Relaxed structures from a DFT study of interstitial F in amorphous In-Ga-Zn oxide (In:Ga:Zn = 1:3:2)

They can include metastable forms and reference structures, such as a clean host or a free molecule. Learned potentials proposed many of the starting structures, and made any amorphous part.

A periodic cell (FGa36In12O96Zn24, charge -1), relaxed in r2SCAN:
169
Lattice="12.9295 0 0 0 12.9295 0 0 0 12.9295" pbc="T T T"
Ga 4.043 6.577 0.089
Ga 1.053 7.749 0.08
O 1.784 11.444 0.112
O 6.779 1.884 0.49
O 2.108 2.038 0.49
Ga 3.906 1.951 0.638
O 5.482 7.543 0.699
O 4.665 10.45 0.77
In 8.412 3.322 0.862
O 0.392 6.229 0.858
O 4.253 0.154 0.957
O 6.108 4.973 0.982
Ga 7.228 6.487 1.182
O 3.251 5.603 1.434
In 11.312 6.138 1.357
Ga 10.997 9.736 1.419
O 0.238 0.633 1.62
O 1.516 8.738 1.608
O 10.304 12.504 1.638
Ga 1.336 10.599 1.698
O 7.224 12.139 1.739
O 8.598 5.072 1.992
O 12.421 10.787 1.977
Ga 6.861 1.021 2.115
O 4.354 2.94 2.142
O 10.786 7.983 2.124
Ga 1.315 2 2.157
Ga 4.718 4.731 2.153
Zn 1.445 5.202 2.154
O 9.294 9.969 2.165
In 4.947 11.663 2.521
Ga 8.882 11.692 2.487
O 8.37 1.971 2.568
O 7.416 7.651 2.607
Ga 11.906 12.678 2.571
O 0.627 3.571 2.701
O 2.645 11.371 2.807
Ga 9.085 8.307 3.129
O 11.224 5.15 3.17
Ga 2.168 8.016 3.234
O 5.62 0.662 3.46
Zn 5.647 7.556 3.546
O 3.934 8.361 3.461
O 2.291 1.308 3.623
O 11.234 1.338 3.638
Ga 9.267 4.967 3.7
O 5.226 5.58 3.656
Zn 4.063 1.986 3.824
Zn 11.913 3.364 3.761
O 1.53 6.38 3.799
Ga 9.393 1.508 4.084
O 9.098 12.443 4.13
Ga 1.834 12.493 4.055
O 5.457 10.659 4.231
O 12.896 12.362 4.191
O 9.489 6.765 4.297
O 1.585 9.327 4.391
O 9.842 3.423 4.599
Zn 11.457 6.497 4.623
O 8.933 9.366 4.701
In 3.607 9.9 4.946
Zn 6.999 9.848 5.111
O 7.874 4.907 5.241
Ga 12.135 0.783 5.345
Zn 6.229 1.135 5.348
In 5.831 4.531 5.281
O 6.453 7.951 5.331
O 8.055 1.684 5.42
O 4.93 2.692 5.379
O 2.811 11.847 5.502
O 12.401 2.699 5.615
Ga 1.449 5.832 5.572
Zn 8.033 6.887 5.644
O 12.59 5.356 5.77
O 11.629 8.093 5.779
Zn 0.401 9.068 5.796
Ga 9.415 11.83 5.869
O 2.383 4.373 6.146
O 10.514 0.391 6.185
Ga 8.51 3.308 6.175
Ga 10.002 8.928 6.151
O 0.853 0.637 6.329
O 7.683 11.261 6.305
In 1.334 2.632 6.729
O 3.85 8.901 6.724
Ga 11.596 3.957 6.81
O 1.248 7.29 6.78
Zn 5.215 7.588 6.836
O 10.457 10.579 6.776
O 5.112 5.579 6.886
Ga 1.567 11.957 6.887
O 8.982 7.753 7.127
O 0.503 10.507 7.07
O 5.861 0.526 7.175
Zn 3.909 3.994 7.344
O 9.942 3.045 7.381
O 10.697 5.486 7.419
O 7.128 3.519 7.49
In 12.237 6.843 7.61
Zn 3.981 0.529 7.729
Ga 6.996 12.076 7.769
Zn 10.085 1.156 7.921
O 3.03 2.244 7.891
Zn 2.509 8.259 7.921
O 12.91 3.492 8.141
F 12.134 0.065 8.299
O 2.664 12.154 8.333
Zn 6.37 5.195 8.442
O 6.268 7.663 8.449
In 11.859 10.621 8.457
O 8.518 12.815 8.486
Zn 6.356 2.088 8.558
Zn 9.496 4.623 8.602
Ga 8.116 7.616 8.727
O 11.966 8.519 8.818
O 5.954 11.137 8.975
O 4.814 4.134 9.162
O 8.084 5.812 9.288
O 3.288 6.961 9.337
O 2.375 9.422 9.516
O 4.749 0.975 9.576
O 12.754 6.046 9.649
Zn 6.176 9.261 9.605
Ga 0.377 4.302 9.771
Ga 2.057 11.221 9.839
O 10.374 1.169 9.884
O 8.104 9.008 9.896
Ga 3.643 5.314 9.995
O 10.495 10.995 9.98
O 2.203 4.137 10.104
O 0.267 11.328 10.056
Ga 9.408 12.436 10.079
In 12.513 0.883 10.212
In 3.103 2.205 10.156
Ga 5.051 12.171 10.171
O 7.2 1.91 10.275
O 10.02 4.024 10.35
Ga 12.008 7.609 10.452
Ga 3.329 8.325 10.599
O 1.611 0.884 10.733
Zn 8.944 2.401 10.755
O 10.239 7.337 10.833
O 12.637 3.046 10.988
O 3.511 11.577 10.969
O 4.968 8.996 11.095
In 9.027 5.682 11.349
Zn 11.893 10.917 11.493
O 4.526 5.534 11.586
Ga 6.197 1.427 11.701
In 9.035 8.875 11.749
O 5.918 12.54 11.74
Ga 11.126 3.56 11.813
O 12.919 8.474 11.762
O 8.823 12.681 11.788
O 4.612 2.504 11.908
O 7.761 4.08 11.931
Zn 5.875 4.275 12.04
O 12.065 12.868 12.029
O 2.734 7.619 12.218
O 7.362 9.838 12.608
O 10.651 9.916 12.585
Zn 1.006 0.379 12.701
O 9.981 2.341 12.653
O 8.237 7.061 12.692
Zn 7.435 11.72 12.672
Zn 10.363 0.404 12.832
O 10.638 5.036 12.752
Ga 5.689 9.172 12.814
Ga 3.602 11.683 12.814

A periodic cell (FGa36In12O96Zn24, charge -1), relaxed in HSE06:
169
Lattice="12.9295 0 0 0 12.9295 0 0 0 12.9295" pbc="T T T"
Ga 4.055 6.572 0.095
Ga 1.07 7.732 0.09
O 1.788 11.449 0.125
O 6.774 1.88 0.49
O 2.108 2.027 0.503
Ga 3.901 1.943 0.637
O 5.48 7.554 0.699
O 4.674 10.46 0.77
In 8.403 3.31 0.863
O 0.406 6.222 0.878
O 4.256 0.148 0.952
O 6.084 4.995 0.974
Ga 7.224 6.484 1.178
O 3.255 5.601 1.435
In 11.337 6.145 1.357
Ga 10.995 9.736 1.401
O 0.22 0.645 1.616
O 1.52 8.733 1.613
O 10.313 12.51 1.642
Ga 1.334 10.592 1.698
O 7.245 12.134 1.736
O 8.56 5.045 1.993
O 12.42 10.779 1.968
Ga 6.861 1.004 2.105
O 4.356 2.94 2.13
O 10.77 7.98 2.09
Ga 1.312 1.99 2.163
Ga 4.713 4.728 2.152
Zn 1.453 5.192 2.172
O 9.313 9.978 2.177
In 4.928 11.659 2.524
Ga 8.896 11.698 2.492
O 8.369 1.952 2.554
O 7.423 7.648 2.596
Ga 11.911 12.677 2.573
O 0.634 3.558 2.715
O 2.636 11.369 2.806
Ga 9.086 8.309 3.117
O 11.214 5.153 3.154
Ga 2.171 8.014 3.24
O 5.625 0.647 3.448
Zn 5.644 7.551 3.54
O 3.931 8.365 3.463
O 2.303 1.289 3.609
O 5.23 5.572 3.65
O 11.233 1.334 3.654
Ga 9.263 4.965 3.681
Zn 4.075 1.976 3.804
Zn 11.915 3.371 3.772
O 1.553 6.376 3.812
Ga 9.392 1.511 4.067
O 9.115 12.44 4.136
Ga 1.833 12.487 4.061
O 5.438 10.66 4.227
O 12.897 12.364 4.184
O 9.486 6.758 4.279
O 1.586 9.315 4.399
O 9.834 3.425 4.576
Zn 11.44 6.488 4.634
O 8.929 9.348 4.699
In 3.603 9.888 4.951
Zn 6.996 9.857 5.107
O 7.87 4.902 5.238
Ga 12.135 0.784 5.345
Zn 6.242 1.146 5.346
O 4.953 2.699 5.347
In 5.835 4.533 5.266
O 6.454 7.955 5.318
O 8.072 1.684 5.413
O 2.795 11.821 5.503
O 12.4 2.695 5.631
Ga 1.436 5.826 5.578
Zn 8.034 6.894 5.625
O 12.582 5.345 5.752
O 11.622 8.09 5.787
Zn 0.387 9.079 5.793
Ga 9.427 11.828 5.875
O 10.54 0.365 6.213
Ga 8.518 3.311 6.161
O 2.364 4.369 6.162
Ga 9.995 8.923 6.151
O 0.873 0.642 6.297
O 7.693 11.265 6.309
In 1.328 2.626 6.741
O 3.838 8.868 6.705
Ga 11.613 3.966 6.821
O 1.233 7.277 6.791
Zn 5.231 7.585 6.829
O 10.451 10.566 6.781
O 5.133 5.566 6.873
Ga 1.557 11.961 6.889
O 8.977 7.747 7.123
O 0.477 10.525 7.063
O 5.86 0.521 7.174
Zn 3.897 4.009 7.349
O 9.951 3.068 7.364
O 10.733 5.494 7.443
O 7.151 3.498 7.493
In 12.241 6.861 7.624
Zn 3.977 0.528 7.738
Ga 6.996 12.075 7.768
Zn 10.086 1.178 7.914
O 3.023 2.243 7.892
Zn 2.522 8.229 7.927
O 12.925 3.502 8.146
F 12.204 0.134 8.331
O 2.654 12.145 8.332
Zn 6.381 5.155 8.431
O 6.272 7.699 8.44
In 11.861 10.608 8.463
O 8.496 12.846 8.492
Zn 6.392 2.054 8.551
Zn 9.509 4.64 8.606
Ga 8.107 7.617 8.72
O 11.957 8.516 8.836
O 5.956 11.149 8.979
O 4.803 4.147 9.155
O 8.079 5.817 9.281
O 3.288 6.949 9.354
O 2.399 9.408 9.515
O 4.735 0.968 9.581
Zn 6.191 9.273 9.615
O 12.762 6.052 9.652
Ga 0.388 4.315 9.774
Ga 2.055 11.196 9.831
O 10.366 1.194 9.876
O 8.118 8.996 9.9
O 10.496 11.038 9.948
Ga 3.642 5.308 10.011
In 3.095 2.198 10.148
O 2.207 4.129 10.112
O 0.271 11.277 10.055
Ga 9.405 12.467 10.07
In 12.5 0.947 10.228
Ga 5.04 12.169 10.174
O 7.188 1.927 10.291
O 10.001 4.038 10.363
Ga 12 7.598 10.466
Ga 3.34 8.316 10.606
O 1.589 0.92 10.735
Zn 8.935 2.411 10.772
O 10.233 7.328 10.846
O 12.615 3.081 10.987
O 3.499 11.582 10.97
O 4.971 9 11.099
In 9.014 5.686 11.354
Zn 11.862 10.951 11.475
O 4.525 5.531 11.593
Ga 6.185 1.421 11.704
O 5.921 12.539 11.731
Ga 11.111 3.591 11.82
O 12.908 8.424 11.792
In 9.028 8.858 11.754
O 8.83 12.689 11.781
O 4.605 2.493 11.91
O 7.761 4.088 11.95
O 12.058 12.892 12.009
Zn 5.867 4.263 12.052
O 2.746 7.615 12.225
O 7.363 9.837 12.596
O 10.638 9.915 12.569
Zn 1.001 0.378 12.701
O 9.982 2.362 12.661
O 8.218 7.058 12.681
Zn 7.442 11.72 12.665
Zn 10.361 0.419 12.837
O 10.641 5.065 12.756
Ga 5.691 9.176 12.815
Ga 3.6 11.679 12.815
